Relaxed crystal structures

MgRuGe (Pnma), no spin, relaxed in r2SCAN:
{"group": "Pnma", "cell": {"a": 6.759, "b": 4.044, "c": 7.143}, "sites": [["Mg", "4c", 0.0117, 0.25, 0.6664], ["Ru", "4c", 0.1525, 0.25, 0.0482], ["Ge", "4c", 0.2936, 0.25, 0.3665]]}

MgRhGa (P4/nmm), relaxed in r2SCAN:
{"group": "P4/nmm", "origin": 2, "cell": {"a": 4.147, "c": 6.069}, "sites": [["Mg", "2c", 0.25, 0.25, 0.6952], ["Rh", "2a", 0.75, 0.25, 0], ["Ga", "2c", 0.25, 0.25, 0.227]]}

MgRhGa (Pnma), no spin, relaxed in r2SCAN:
{"group": "Pnma", "cell": {"a": 6.628, "b": 4.173, "c": 7.105}, "sites": [["Mg", "4c", 0.0046, 0.25, 0.6848], ["Rh", "4c", 0.1647, 0.25, 0.0596], ["Ga", "4c", 0.2933, 0.25, 0.3851]]}

MgRhGa (P4/nmm), relaxed in PBEsol:
{"group": "P4/nmm", "origin": 2, "cell": {"a": 4.117, "c": 6.083}, "sites": [["Mg", "2c", 0.25, 0.25, 0.6932], ["Rh", "2a", 0.75, 0.25, 0], ["Ga", "2c", 0.25, 0.25, 0.2286]]}
